Relaxed structures: P6/mmm TaB2(10-11) on P-31c Ti3O(0001)

5 cells of TaB2(10-11) on 3 of Ti3O(0001), with [4-51-3] along [1-100]; the film is strained by +4.4% and −0.2% in the plane and −0.3% along its normal. The learned potential PET-MAD placed the film on the substrate, for up to three pairs of terminations. DFT then relaxed up to 6 Å on each side of the interface, with the rest of the substrate held and the rest of the film rigid, and the same atoms of each slab alone.

The interface (60 B, 18 O, 30 Ta and 54 Ti atoms), relaxed in r2SCAN+rVV10:
162
Lattice="0 8.8802 0 -7.6904 -4.4401 0 0 0 40.32" pbc="T T F"
O -5.133 -2.96 7.393
O -5.132 -0.001 7.394
O -0.005 -0.001 7.394
O -2.57 1.48 7.393
O -2.568 4.439 7.394
O -0.006 5.92 7.393
Ti -6.802 -3.024 8.341
Ti -4.348 -1.478 8.339
Ti -6.805 0.066 8.341
Ti -1.678 0.066 8.341
Ti -4.239 1.416 8.341
Ti -6.912 2.962 8.339
Ti -1.785 2.962 8.339
Ti -4.242 4.506 8.341
Ti -1.675 5.856 8.341
Ti -5.994 -1.464 10.602
Ti -3.429 -0.024 10.602
Ti -5.958 1.481 10.605
Ti -0.831 1.481 10.605
Ti -3.43 2.976 10.602
Ti -5.992 4.416 10.602
Ti -0.865 4.416 10.602
Ti -3.394 5.921 10.605
Ti -0.867 7.416 10.602
O -5.128 -0.001 11.834
O -0.002 -0.001 11.834
O -5.127 2.959 11.841
O 0 2.959 11.841
O -2.565 4.439 11.834
O -2.563 7.399 11.841
Ti -6.864 -2.958 13.094
Ti -4.257 -1.457 13.094
Ti -6.824 -0.025 13.094
Ti -1.697 -0.025 13.094
Ti -4.3 1.482 13.094
Ti -6.82 2.983 13.094
Ti -1.693 2.983 13.094
Ti -4.261 4.415 13.094
Ti -1.737 5.923 13.094
Ti -5.942 -1.48 15.303
Ti -3.414 0 15.319
Ti -5.999 1.466 15.318
Ti -0.875 1.45 15.312
Ti -3.37 2.943 15.305
Ti -6.005 4.453 15.304
Ti -0.859 4.453 15.316
Ti -3.449 5.871 15.297
Ti -0.82 7.405 15.315
O -5.098 -0.014 16.548
O -2.561 4.426 16.549
O -5.141 5.886 16.545
O -7.687 -4.406 16.563
O -2.547 1.473 16.561
O -0.006 5.927 16.552
Ti -1.75 5.941 17.742
Ti -6.827 -2.888 17.801
Ti -4.318 -1.56 17.82
Ti -6.764 0.079 17.796
Ti -4.239 1.446 17.767
Ti -6.975 2.988 17.848
Ti -1.715 2.967 17.839
Ti -4.287 4.368 17.77
Ti -1.651 0.083 17.855
Ti -3.49 -0.108 19.942
Ti -6.048 4.64 19.945
Ti -0.75 4.561 19.933
Ti -5.823 1.673 20.021
Ti -3.428 5.628 19.973
Ti -3.236 2.751 20.126
Ti -6.063 -1.18 20.226
Ti -0.698 1.37 20.192
Ti -1.161 7.25 20.227
B -6.353 -2.579 21.946
B -4.842 0.12 21.874
B -1.705 5.531 21.882
B -0.109 8.184 21.967
B -3.189 2.783 22.248
Ta -3.851 -2.089 22.413
Ta -2.326 0.541 22.439
Ta -6.998 1.34 22.437
B -4.554 1.751 22.449
Ta -0.813 3.159 22.45
Ta -5.31 3.993 22.464
B -2.981 4.475 22.482
B -7.595 -3.558 22.633
B -6.056 -0.946 22.634
B -1.395 7.12 22.638
B -2.445 -1.178 24.074
B -7.076 -0.33 24.083
B -0.922 1.47 24.101
B -5.559 2.339 24.082
B -3.992 5.051 24.072
Ta -6.187 -2.614 24.408
Ta -4.674 0.083 24.396
Ta -1.604 5.419 24.394
Ta -0.022 8.073 24.416
Ta -3.141 2.752 24.479
B -2.203 0.438 24.785
B -6.818 1.301 24.78
B -0.667 3.092 24.788
B -5.274 3.979 24.772
B -3.728 6.66 24.767
B -4.764 -1.631 26.123
B -3.232 1.021 26.139
B -1.692 3.696 26.14
B -6.301 4.576 26.142
B -0.157 6.348 26.129
Ta -2.312 -1.275 26.494
Ta -6.928 -0.4 26.502
Ta -0.771 1.379 26.503
Ta -5.395 2.271 26.499
Ta -3.853 4.942 26.506
B -6.035 -2.684 26.825
B -4.497 -0.02 26.825
B -2.959 2.644 26.825
B -7.573 3.532 26.825
B -1.421 5.308 26.825
B -7.044 -2.102 28.205
B -0.892 -0.326 28.205
B -5.506 0.562 28.205
B -3.968 3.227 28.205
B -2.43 5.891 28.205
Ta -4.591 -1.741 28.55
Ta -3.053 0.923 28.55
Ta -7.668 1.811 28.55
Ta -1.515 3.587 28.55
Ta -6.13 4.475 28.55
B -6.771 -0.483 28.893
B -0.618 1.293 28.893
B -5.233 2.181 28.893
B -3.695 4.845 28.893
B -2.156 7.509 28.893
B -3.182 -0.781 30.274
B -1.643 1.883 30.274
B -6.258 2.771 30.274
B -0.105 4.548 30.274
B -4.72 5.436 30.274
Ta -6.881 -2.196 30.597
Ta -0.729 -0.419 30.597
Ta -5.343 0.469 30.597
Ta -3.805 3.133 30.597
Ta -2.267 5.797 30.597
B -4.478 -1.807 30.959
B -2.94 0.857 30.959
B -7.554 1.745 30.959
B -1.402 3.521 30.959
B -6.016 4.409 30.959
B -7.013 -3.895 32.612
B -5.475 -1.231 32.612
Ta -3.031 -0.867 32.583
Ta -7.645 0.021 32.583
B -3.937 1.433 32.612
Ta -1.492 1.797 32.583
Ta -6.107 2.685 32.583
B -2.399 4.098 32.612
Ta -4.569 5.349 32.583
B -0.861 6.761 32.612
B -6.824 -2.229 32.972
B -5.285 0.435 32.972
B -3.747 3.099 32.972
B -2.209 5.763 32.972
B -0.671 8.427 32.972

The strained slab of P6/mmm TaB2(10-11) alone (60 B and 30 Ta atoms), relaxed in r2SCAN+rVV10:
90
Lattice="0 8.8802 0 -7.6904 -4.4401 0 0 0 24" pbc="T T F"
B -6.213 -2.573 6.526
B -4.675 0.091 6.526
B -3.137 2.756 6.525
B -1.599 5.42 6.526
B -0.061 8.084 6.526
B -7.539 -3.583 6.84
B -6.001 -0.919 6.839
B -4.463 1.745 6.838
B -2.925 4.409 6.838
B -1.387 7.073 6.839
Ta -3.82 -2.178 6.935
Ta -2.282 0.486 6.935
Ta -6.896 1.374 6.935
Ta -0.744 3.15 6.935
Ta -5.358 4.038 6.935
B -2.394 -1.225 8.566
B -7.008 -0.337 8.566
B -0.856 1.439 8.566
B -5.47 2.327 8.566
B -3.932 4.991 8.566
Ta -6.128 -2.621 8.925
Ta -4.59 0.042 8.925
Ta -3.052 2.707 8.925
Ta -7.666 3.595 8.925
Ta -1.514 5.371 8.925
B -2.159 0.415 9.234
B -6.773 1.303 9.234
B -0.621 3.079 9.234
B -5.235 3.967 9.234
B -3.697 6.631 9.234
B -4.728 -1.653 10.625
B -3.19 1.011 10.625
B -1.652 3.675 10.625
B -6.266 4.563 10.625
B -0.114 6.339 10.625
Ta -2.307 -1.276 10.98
Ta -6.921 -0.387 10.98
Ta -0.769 1.389 10.98
Ta -5.383 2.276 10.98
Ta -3.845 4.941 10.98
B -6.004 -2.693 11.311
B -4.466 -0.029 11.311
B -2.928 2.635 11.311
B -7.542 3.523 11.311
B -1.39 5.299 11.311
B -7.013 -2.111 12.691
B -0.861 -0.334 12.691
B -5.475 0.553 12.691
B -3.937 3.217 12.691
B -2.399 5.882 12.691
Ta -4.561 -1.75 13.037
Ta -3.023 0.914 13.037
Ta -7.637 1.802 13.037
Ta -1.485 3.578 13.037
Ta -6.099 4.466 13.037
B -6.74 -0.492 13.379
B -0.588 1.284 13.379
B -5.202 2.172 13.379
B -3.664 4.836 13.379
B -2.126 7.5 13.379
B -3.151 -0.789 14.761
B -1.613 1.874 14.761
B -6.227 2.763 14.761
B -0.075 4.539 14.761
B -4.689 5.427 14.761
Ta -6.851 -2.205 15.083
Ta -5.313 0.46 15.083
Ta -3.775 3.124 15.083
Ta -2.236 5.788 15.083
Ta -0.698 8.452 15.083
B -4.447 -1.816 15.445
B -2.909 0.848 15.445
B -7.524 1.736 15.445
B -1.371 3.512 15.445
B -5.986 4.4 15.445
B -6.983 -3.904 17.099
B -5.444 -1.24 17.099
Ta -3 -0.876 17.069
Ta -7.614 0.012 17.069
B -3.906 1.424 17.099
Ta -1.462 1.788 17.069
Ta -6.076 2.676 17.069
B -2.368 4.089 17.099
Ta -4.538 5.34 17.069
B -0.83 6.753 17.099
B -6.793 -2.238 17.459
B -5.255 0.426 17.459
B -3.717 3.09 17.459
B -2.179 5.754 17.459
B -0.64 8.418 17.459
